Monoclinic CsBe2Cl5 from first principles

The starting structure is a guess, made by putting other elements into another crystal's structure, and relaxing or resizing it with learned potentials.

PBEsol: plane-wave DFT, gave the structure
HSE06: hybrid DFT, relaxed for itself
PET-OMat-S: machine-learned potential, relaxed for itself
r2SCAN: meta-GGA DFT, relaxed for itself

Computing times, on virtual CPUs of a shared AMD EPYC server
Method | k-points | One run
PBEsol | 5×5×3 | 32 s on 1 CPU
r2SCAN | 5×5×3 | 16 s on 1 CPU
r2SCAN0 | 3×3×2 | 56 s on 1 CPU
HSE06 | 3×3×2 | 34 s on 1 CPU
PET-OMat-S | n/a | under 1 s on 1 CPU
One run is the wall time to compute the 8-atom cell from scratch, at fixed geometry with those k-points, plus any analysis of its bands, orbitals and charges, which differs between methods. Semilocal runs correct the energies, forces and stresses of r2SCAN0 and HSE06 for a coarse k-mesh, and a single run's time leaves them out.

The HSE06 k-mesh is coarse, which can put its gap about 0.05 eV off.

Property | PBEsol | HSE06 | PET-OMat-S | r2SCAN
Band gap (eV) | 5.93 | 7.33 | n/a | 6.71
Formation energy (eV/atom) | −1.677 | −1.743 | −1.798 | −1.865
Volume per atom (Å³) | 25.11 | 27.00 | 27.54 | 25.69
Mean static permittivity | 5.6 | n/a | n/a | 5.1
Bulk modulus (GPa) | 12 | 11 | 11 | 14
Harmonic-mean electron mass (m_e) | 0.447 | 0.426 | n/a | 0.491
Mean electronic permittivity | 2.78 | n/a | n/a | 2.60
Shear modulus (GPa) | 9 | 8 | 7 | 9
Debye temperature from elasticity (K) | 199 | 194 | 189 | 210

In PBEsol the gap is direct; the valence edge is mainly Cl p.

At 0 K, PBEsol finds no imaginary vibration at the zone centre.

The crystal is monoclinic (C2). Its primitive cell in extended XYZ format, in Å:
8
Lattice="5.1694 -2.6615 -0.0095 5.1694 2.6615 -0.0095 -1.024 0 7.3024" pbc="T T T"
Be 6.283 0.814 4.26
Be 3.032 0.814 3.024
Cl 4.657 1.924 3.642
Cl 6.02 -0.051 5.988
Cl 3.295 -0.051 1.296
Cl 6.708 -0.454 2.724
Cl 2.607 -0.454 4.559
Cs 5.169 2.628 -0.01

Be has 4 Cl at 1.95 to 2.06 Å.